Relaxed structures: Fm-3m Ag(100) on Pbcn FeAl3Si2(001)

9 cells of Ag(100) on 2 of FeAl3Si2(001), with [01-1] along [110]; the film is strained by −1.8% and −1.8% in the plane and +2.5% along its normal. The learned potential PET-MAD placed the film on the substrate, for up to three pairs of terminations. DFT then relaxed up to 6 Å on each side of the interface, with the rest of the substrate held and the rest of the film rigid, and the same atoms of each slab alone.

The strained slab of Fm-3m Ag(100) alone (Ag54), relaxed in r2SCAN+rVV10:
54
Lattice="6.0116 6.0138 0 -6.0116 6.0138 0 0 0 24" pbc="T T F"
Ag 0.771 3.107 6.837
Ag -1.232 5.111 6.837
Ag 2.775 5.111 6.837
Ag -3.236 7.116 6.837
Ag 0.771 7.116 6.837
Ag 4.779 7.116 6.837
Ag -1.232 9.12 6.837
Ag 2.775 9.12 6.837
Ag 0.771 11.125 6.837
Ag 0.772 1.102 8.869
Ag -1.232 3.107 8.869
Ag 2.776 3.106 8.869
Ag -3.236 5.111 8.869
Ag 0.772 5.111 8.869
Ag 4.78 5.111 8.869
Ag -1.232 7.116 8.869
Ag 2.776 7.116 8.869
Ag 0.772 9.12 8.869
Ag 0.773 3.107 10.944
Ag -1.231 5.111 10.944
Ag 2.777 5.111 10.944
Ag -3.235 7.116 10.944
Ag 0.773 7.116 10.944
Ag 4.78 7.116 10.944
Ag -1.231 9.12 10.944
Ag 2.777 9.12 10.944
Ag 0.773 11.125 10.944
Ag 0.774 1.102 13.046
Ag -1.23 3.107 13.046
Ag 2.778 3.107 13.046
Ag -3.234 5.112 13.046
Ag 0.774 5.112 13.046
Ag 4.781 5.112 13.046
Ag -1.23 7.116 13.046
Ag 2.777 7.116 13.046
Ag 0.774 9.121 13.046
Ag 0.769 3.104 15.146
Ag -1.234 5.108 15.146
Ag 2.773 5.108 15.146
Ag -3.238 7.113 15.146
Ag 0.77 7.113 15.146
Ag 4.777 7.113 15.146
Ag -1.234 9.117 15.146
Ag 2.773 9.117 15.146
Ag 0.769 11.122 15.146
Ag 0.769 1.1 17.207
Ag -1.235 3.105 17.207
Ag 2.773 3.105 17.207
Ag -3.239 5.109 17.207
Ag 0.769 5.109 17.207
Ag 4.777 5.109 17.207
Ag -1.235 7.114 17.207
Ag 2.773 7.114 17.207
Ag 0.769 9.119 17.207

The interface (Ag54Al36Fe12Si24), relaxed in r2SCAN+rVV10:
126
Lattice="6.0116 6.0138 0 -6.0116 6.0138 0 0 0 40.32" pbc="T T F"
Al 2.734 3.013 7.285
Al 2.734 9.027 7.285
Al -0.86 2.199 8.506
Al -2.071 5.255 8.525
Al 3.941 5.255 8.525
Al -0.86 8.213 8.506
Si 0.917 4.112 8.826
Si -3.983 7.021 8.776
Si 2.029 7.021 8.776
Si 0.917 10.126 8.826
Fe 0.021 0.113 9.626
Fe 0.021 6.127 9.626
Fe -3.004 3.127 9.696
Fe 3.007 3.127 9.696
Si -1.008 4.065 10.506
Si -2.005 7.1 10.486
Si 4.006 7.1 10.486
Si -1.008 10.079 10.506
Al 0.827 2.229 10.673
Al -3.785 5.239 10.711
Al 2.227 5.239 10.711
Al 0.827 8.243 10.673
Al 2.987 2.997 11.984
Al 0.003 6.006 11.954
Al 2.987 9.011 11.984
Al 0.003 12.02 11.954
Al -0.843 3.808 13.248
Al -2.163 6.815 13.248
Al 3.848 6.815 13.248
Al -0.843 9.822 13.248
Si 0.983 1.973 13.416
Si -3.989 4.98 13.416
Si 2.023 4.98 13.416
Si 0.983 7.987 13.416
Fe 0 5.945 14.312
Fe -3.006 8.952 14.312
Fe 3.006 8.952 14.312
Fe 0 11.959 14.312
Si -0.983 1.973 15.208
Si -2.023 4.98 15.208
Si 3.989 4.98 15.208
Si -0.983 7.987 15.208
Al 0.843 3.808 15.376
Al -3.848 6.815 15.376
Al 2.163 6.815 15.376
Al 0.843 9.822 15.376
Al -2.976 9.017 16.648
Al 3.019 9.002 16.647
Al -0.017 6 16.662
Al 5.995 6.007 16.664
Al -0.824 2.245 17.933
Al -2.22 5.208 17.91
Al 3.801 5.249 17.922
Al -0.778 8.263 17.884
Si 1.03 4.079 18.138
Si -4.031 7.11 18.143
Si 2.002 7.085 18.107
Si 1.014 10.103 18.126
Fe -0.053 0.119 18.988
Fe -3.001 3.125 18.965
Fe 3.027 3.123 18.958
Fe -0.002 6.132 18.983
Si -2.027 7.014 19.709
Si -0.859 4.134 19.802
Si 3.908 7.082 19.817
Si -0.927 10.073 19.798
Al 0.768 2.171 20.148
Al 2.131 5.237 20.138
Al 0.889 8.206 20.098
Al -4.076 5.355 20.155
Al -2.792 3.373 21.26
Al -2.899 8.81 21.272
Ag 5.501 6.001 21.714
Ag 0.755 6.352 22.095
Ag -2.336 6.316 22.24
Ag -0.575 8.798 22.375
Ag -0.614 3.942 22.495
Ag 1.249 1.914 22.773
Ag -4.47 4.51 22.785
Ag 3.088 4.73 22.803
Ag 3.376 7.51 22.785
Ag -2.567 8.318 24.55
Ag -0.652 6.249 24.56
Ag 1.293 8.281 24.588
Ag -0.665 10.456 24.641
Ag -0.705 2.009 24.749
Ag 1.198 4.136 24.724
Ag -2.517 4.153 24.671
Ag -4.52 6.232 24.87
Ag 3.18 6.174 25.066
Ag -0.661 8.286 26.734
Ag 1.347 2.18 26.822
Ag -0.689 4.149 26.826
Ag 3.302 4.141 26.845
Ag -2.569 6.23 26.802
Ag 3.288 8.235 26.85
Ag 1.363 10.224 26.786
Ag 1.19 6.214 26.87
Ag 5.342 6.186 26.901
Ag -0.686 2.192 28.922
Ag -2.69 4.197 28.922
Ag 1.317 4.197 28.922
Ag -4.694 6.201 28.922
Ag -0.686 6.201 28.922
Ag 3.321 6.201 28.922
Ag -2.69 8.206 28.922
Ag 1.317 8.206 28.922
Ag -0.686 10.21 28.922
Ag 1.313 2.189 31.021
Ag -0.69 4.193 31.021
Ag 3.317 4.193 31.021
Ag -2.694 6.198 31.021
Ag 1.313 6.198 31.021
Ag 5.321 6.198 31.021
Ag -0.69 8.203 31.021
Ag 3.317 8.203 31.021
Ag 1.313 10.207 31.021
Ag -0.691 2.19 33.083
Ag -2.695 4.194 33.083
Ag 1.313 4.194 33.083
Ag -4.699 6.199 33.083
Ag -0.691 6.199 33.083
Ag 3.317 6.199 33.083
Ag -2.695 8.204 33.083
Ag 1.313 8.204 33.083
Ag -0.691 10.208 33.083

The interface (Ag54Al36Fe12Si24), relaxed in r2SCAN+rVV10:
126
Lattice="6.0116 6.0138 0 -6.0116 6.0138 0 0 0 38.4" pbc="T T F"
Al 2.578 3.066 6.564
Al -5.552 6.054 6.558
Al 0.459 6.054 6.558
Al 2.578 9.08 6.564
Al -0.92 2.245 7.828
Al -2.084 5.256 7.833
Al 3.928 5.256 7.833
Al -0.92 8.259 7.828
Si 0.903 4.074 8.222
Si -3.901 7.087 8.219
Si 2.11 7.087 8.219
Si 0.903 10.088 8.222
Fe 0.028 0.127 9.004
Fe -3.026 3.136 9.011
Fe 2.985 3.136 9.011
Fe 0.028 6.141 9.004
Si -1.04 4.097 9.868
Si -1.962 7.111 9.869
Si 4.05 7.111 9.869
Si -1.04 10.111 9.868
Al 0.774 2.235 10.074
Al -3.777 5.25 10.074
Al 2.235 5.25 10.074
Al 0.774 8.248 10.074
Al 2.981 2.996 11.338
Al -5.992 5.997 11.335
Al 0.02 5.997 11.335
Al 2.981 9.01 11.338
Al -0.843 3.808 12.613
Al -2.163 6.815 12.613
Al 3.848 6.815 12.613
Al -0.843 9.822 12.613
Si 0.983 1.973 12.781
Si -3.989 4.98 12.781
Si 2.023 4.98 12.781
Si 0.983 7.987 12.781
Fe 0 5.945 13.677
Fe -3.006 8.952 13.677
Fe 3.006 8.952 13.677
Fe 0 11.959 13.677
Si -0.983 1.973 14.573
Si -2.023 4.98 14.573
Si 3.989 4.98 14.573
Si -0.983 7.987 14.573
Al 0.839 3.798 14.743
Al -3.843 6.806 14.741
Al 2.164 6.809 14.745
Al 0.839 9.817 14.744
Al -2.996 3.003 16.014
Al -6.003 6.005 16.022
Al -0.016 6 16.012
Al -3.001 9.001 16.019
Al -0.796 2.241 17.242
Al -2.222 5.246 17.253
Al 3.827 5.223 17.25
Al -0.821 8.21 17.28
Si 1.001 4.074 17.471
Si -4.002 7.069 17.494
Si 1.995 7.075 17.457
Si 0.986 10.047 17.464
Fe -0.035 0.108 18.341
Fe -2.996 3.105 18.328
Fe 3.036 3.109 18.336
Fe -0.02 6.106 18.326
Si -0.987 4.129 19.102
Si 3.975 7.104 19.073
Si -0.941 10.049 19.113
Si -2.052 7.069 19.169
Al 0.905 2.281 19.383
Al -3.996 5.211 19.387
Al 2.171 5.222 19.381
Al 0.913 8.131 19.446
Ag 2.619 3.391 21.245
Ag 4.71 5.441 21.258
Ag 0.57 5.689 21.292
Ag 2.831 7.56 21.345
Ag -0.835 3.225 21.439
Ag -1.037 7.912 21.437
Ag 0.974 0.99 21.549
Ag -2.609 5.557 21.484
Ag 1.046 9.806 21.507
Ag 2.747 5.472 23.382
Ag -1.092 1.299 23.514
Ag 0.951 3.357 23.542
Ag -2.912 3.471 23.496
Ag -2.966 7.516 23.537
Ag 0.932 7.626 23.516
Ag -1.121 9.687 23.541
Ag -0.921 5.481 23.633
Ag -4.95 5.431 23.727
Ag 2.958 3.494 25.64
Ag -1.014 7.533 25.649
Ag 2.962 7.468 25.612
Ag 0.999 1.447 25.667
Ag -1.007 3.418 25.658
Ag -2.957 5.47 25.686
Ag 0.982 5.484 25.662
Ag 4.956 5.484 25.689
Ag 1.003 9.485 25.684
Ag -1.016 1.466 27.754
Ag -3.02 3.471 27.754
Ag 0.988 3.471 27.754
Ag -5.023 5.476 27.754
Ag -1.016 5.476 27.754
Ag 2.992 5.476 27.754
Ag -3.02 7.48 27.754
Ag 0.988 7.48 27.754
Ag -1.016 9.485 27.754
Ag 0.984 1.463 29.854
Ag -1.02 3.468 29.854
Ag 2.988 3.468 29.854
Ag -3.023 5.472 29.854
Ag 0.984 5.472 29.854
Ag 4.992 5.472 29.854
Ag -1.02 7.477 29.854
Ag 2.988 7.477 29.854
Ag 0.984 9.482 29.854
Ag -1.02 1.464 31.915
Ag -3.024 3.469 31.915
Ag 0.984 3.469 31.915
Ag -5.028 5.473 31.915
Ag -1.02 5.473 31.915
Ag 2.988 5.473 31.915
Ag -3.024 7.478 31.915
Ag 0.984 7.478 31.915
Ag -1.02 9.483 31.915
